Relaxed structures: P-3m1 La2O2Se(0001) on Fm-3m TbN(100)

5 cells of La2O2Se(0001) on 6 of TbN(100), with [1-100] along [011]; the film is strained by +2.4% and −1.5% in the plane and −0.3% along its normal. The learned potential PET-MAD placed the film on the substrate, for up to three pairs of terminations. DFT then relaxed up to 6 Å on each side of the interface, with the rest of the substrate held and the rest of the film rigid, and the same atoms of each slab alone.

The interface (30 La, 54 N, 30 O, 15 Se and 54 Tb atoms), relaxed in r2SCAN+rVV10:
183
Lattice="-6.9516 0 0 -3.4758 -10.4274 0 0 0 56" pbc="T T F"
N -8.694 -8.693 7.334
N -5.219 -8.693 7.334
Tb -6.952 -6.954 7.301
Tb -3.476 -6.954 7.301
N -5.219 -5.217 7.334
N -1.743 -5.217 7.334
Tb -6.952 -3.478 7.301
Tb -3.476 -3.478 7.301
N -5.219 -1.741 7.334
N -1.743 -1.741 7.334
Tb -3.476 -0.002 7.301
Tb 0 -0.002 7.301
Tb -8.686 -8.689 9.674
Tb -5.21 -8.689 9.674
N -6.957 -6.953 9.657
N -3.481 -6.953 9.657
Tb -8.686 -5.213 9.674
Tb -5.21 -5.213 9.674
N -6.957 -3.477 9.657
N -3.481 -3.477 9.657
Tb -5.21 -1.737 9.674
Tb -1.734 -1.737 9.674
N -3.481 -0.001 9.657
N -0.005 -0.001 9.657
N -8.69 -8.69 12.117
N -5.214 -8.69 12.117
Tb -6.952 -6.952 12.117
Tb -3.476 -6.952 12.117
N -5.214 -5.214 12.117
N -1.738 -5.214 12.117
Tb -6.952 -3.476 12.117
Tb -3.476 -3.476 12.117
N -5.214 -1.738 12.117
N -1.738 -1.738 12.117
Tb -3.476 0 12.117
Tb 0 0 12.117
Tb -8.69 -8.69 14.575
Tb -5.214 -8.69 14.575
N -6.952 -6.952 14.575
N -3.476 -6.952 14.575
Tb -5.214 -5.214 14.575
Tb -1.738 -5.214 14.575
N -6.952 -3.476 14.575
N -3.476 -3.476 14.575
Tb -5.214 -1.738 14.575
Tb -1.738 -1.738 14.575
N -3.476 0 14.575
N 0 0 14.575
N -8.69 -8.69 17.032
N -5.214 -8.69 17.032
Tb -6.952 -6.952 17.032
Tb -3.476 -6.952 17.032
N -5.214 -5.214 17.032
N -1.738 -5.214 17.032
Tb -6.952 -3.476 17.032
Tb -3.476 -3.476 17.032
N -5.214 -1.738 17.032
N -1.738 -1.738 17.032
Tb -3.476 0 17.032
Tb 0 0 17.032
Tb -8.69 -8.69 19.49
Tb -5.214 -8.69 19.49
N -6.952 -6.952 19.49
N -3.476 -6.952 19.49
Tb -5.214 -5.214 19.49
Tb -1.738 -5.214 19.49
N -6.952 -3.476 19.49
N -3.476 -3.476 19.49
Tb -5.214 -1.738 19.49
Tb -1.738 -1.738 19.49
N -3.476 0 19.49
N 0 0 19.49
N -8.69 -8.69 21.948
N -5.214 -8.69 21.948
Tb -6.952 -6.952 21.948
Tb -3.476 -6.952 21.948
N -5.214 -5.214 21.948
N -1.738 -5.214 21.948
Tb -6.952 -3.476 21.948
Tb -3.476 -3.476 21.948
N -5.214 -1.738 21.948
N -1.738 -1.738 21.948
Tb -3.476 0 21.948
Tb 0 0 21.948
N -10.403 -10.42 24.378
N -6.964 -10.421 24.397
Tb -8.661 -8.711 24.385
Tb -5.23 -8.71 24.393
N -3.47 -6.956 24.433
N -6.971 -6.944 24.38
Tb -8.675 -5.191 24.397
Tb -5.24 -5.199 24.403
N -6.962 -3.474 24.414
N -3.489 -3.498 24.402
Tb -5.207 -1.742 24.417
Tb -1.735 -1.738 24.41
Tb -3.482 -6.975 26.676
Tb -10.39 -10.382 26.845
N -5.182 -8.661 26.769
Tb -6.972 -6.931 26.85
N -5.217 -5.316 26.821
N -5.18 -1.819 26.84
N -1.736 -1.658 26.76
N -8.666 -8.647 26.893
N -1.748 -5.156 26.86
Tb -3.513 -3.554 26.865
Tb -6.993 -3.396 26.866
Tb -3.427 -0.046 26.857
O -10.014 -10.37 29.049
O -7.232 -2.932 29.147
O -3.622 -0.247 29.146
O -7.201 -6.653 29.158
O -3.821 -4.095 29.153
La -8.379 -8.809 29.679
La -5.097 -6.075 29.691
La -1.598 -4.687 29.741
La -5.098 -2.099 29.654
La -1.488 -0.704 29.921
Se -6.056 -8.719 31.73
Se -2.759 -6.733 31.691
Se -6.181 -4.524 31.865
Se -2.71 -2.563 31.884
Se -6.123 -0.407 31.996
La -3.826 -8.775 33.889
La -7.289 -6.69 33.88
La -3.825 -4.59 33.905
La -7.295 -2.496 33.91
La -3.807 -0.419 33.897
O -8.429 -8.766 34.524
O -4.953 -6.681 34.524
O -8.429 -4.595 34.524
O -4.953 -2.51 34.524
O -1.478 -0.424 34.524
O -3.832 -8.767 36.287
O -7.308 -6.681 36.287
O -3.832 -4.596 36.287
O -7.308 -2.51 36.287
O -3.832 -0.425 36.287
La -8.447 -8.766 36.915
La -4.972 -6.68 36.915
La -8.447 -4.595 36.915
La -4.972 -2.509 36.915
La -1.496 -0.424 36.915
Se -6.126 -8.768 38.971
Se -2.651 -6.682 38.971
Se -6.126 -4.597 38.971
Se -2.651 -2.511 38.971
Se -6.126 -0.426 38.971
La -3.81 -8.767 41.028
La -7.285 -6.681 41.028
La -3.81 -4.596 41.028
La -7.285 -2.51 41.028
La -3.81 -0.425 41.028
O -8.429 -8.766 41.656
O -4.953 -6.681 41.656
O -8.429 -4.595 41.656
O -4.953 -2.51 41.656
O -1.478 -0.424 41.656
O -3.832 -8.767 43.419
O -7.308 -6.681 43.419
O -3.832 -4.596 43.419
O -7.308 -2.51 43.419
O -3.832 -0.425 43.419
La -8.447 -8.766 44.047
La -4.972 -6.68 44.047
La -8.447 -4.595 44.047
La -4.972 -2.509 44.047
La -1.496 -0.424 44.047
Se -6.118 -8.765 46.116
Se -2.642 -6.679 46.116
Se -6.118 -4.594 46.116
Se -2.642 -2.509 46.116
Se -6.118 -0.423 46.116
La -3.789 -8.761 48.189
La -7.265 -6.675 48.189
La -3.789 -4.59 48.189
La -7.265 -2.504 48.189
La -3.789 -0.419 48.189
O -8.437 -8.766 48.729
O -4.961 -6.68 48.729
O -8.437 -4.595 48.729
O -4.961 -2.509 48.729
O -1.485 -0.424 48.729

The strained slab of P-3m1 La2O2Se(0001) alone (30 La, 30 O and 15 Se atoms), relaxed in r2SCAN+rVV10:
75
Lattice="-6.9516 0 0 -3.4758 -10.4274 0 0 0 33.6" pbc="T T F"
O -3.834 -8.773 7.063
O -7.308 -6.686 7.063
O -3.833 -4.599 7.063
O -7.309 -2.515 7.063
O -3.834 -0.428 7.063
La -8.479 -8.77 7.614
La -5.004 -6.684 7.614
La -8.479 -4.598 7.615
La -5.004 -2.513 7.614
La -1.527 -0.426 7.614
Se -6.147 -8.769 9.667
Se -2.671 -6.684 9.667
Se -6.147 -4.598 9.667
Se -2.671 -2.513 9.667
Se -6.147 -0.427 9.667
La -3.817 -8.768 11.72
La -7.293 -6.683 11.72
La -3.817 -4.597 11.72
La -7.293 -2.512 11.72
La -3.817 -0.426 11.72
O -8.43 -8.768 12.351
O -4.954 -6.682 12.351
O -8.43 -4.597 12.351
O -4.954 -2.511 12.351
O -1.478 -0.426 12.351
O -3.833 -8.768 14.115
O -7.309 -6.683 14.115
O -3.833 -4.597 14.115
O -7.309 -2.512 14.115
O -3.833 -0.426 14.115
La -8.448 -8.767 14.742
La -4.973 -6.682 14.742
La -8.448 -4.596 14.742
La -4.973 -2.511 14.742
La -1.497 -0.425 14.742
Se -6.127 -8.769 16.799
Se -2.651 -6.684 16.799
Se -6.127 -4.598 16.799
Se -2.651 -2.513 16.799
Se -6.127 -0.427 16.799
La -3.811 -8.768 18.855
La -7.286 -6.683 18.855
La -3.811 -4.597 18.855
La -7.286 -2.512 18.855
La -3.811 -0.426 18.855
O -8.43 -8.768 19.483
O -4.954 -6.682 19.483
O -8.43 -4.597 19.483
O -4.954 -2.511 19.483
O -1.478 -0.426 19.483
O -3.833 -8.768 21.247
O -7.309 -6.683 21.247
O -3.833 -4.597 21.247
O -7.309 -2.512 21.247
O -3.833 -0.426 21.247
La -8.448 -8.767 21.874
La -4.973 -6.682 21.874
La -8.448 -4.596 21.874
La -4.973 -2.511 21.874
La -1.497 -0.425 21.874
Se -6.119 -8.766 23.943
Se -2.643 -6.681 23.943
Se -6.119 -4.596 23.943
Se -2.643 -2.51 23.943
Se -6.119 -0.424 23.943
La -3.79 -8.762 26.016
La -7.266 -6.676 26.016
La -3.79 -4.591 26.016
La -7.266 -2.506 26.016
La -3.79 -0.42 26.016
O -8.438 -8.767 26.556
O -4.962 -6.682 26.556
O -8.438 -4.596 26.556
O -4.962 -2.511 26.556
O -1.486 -0.425 26.556
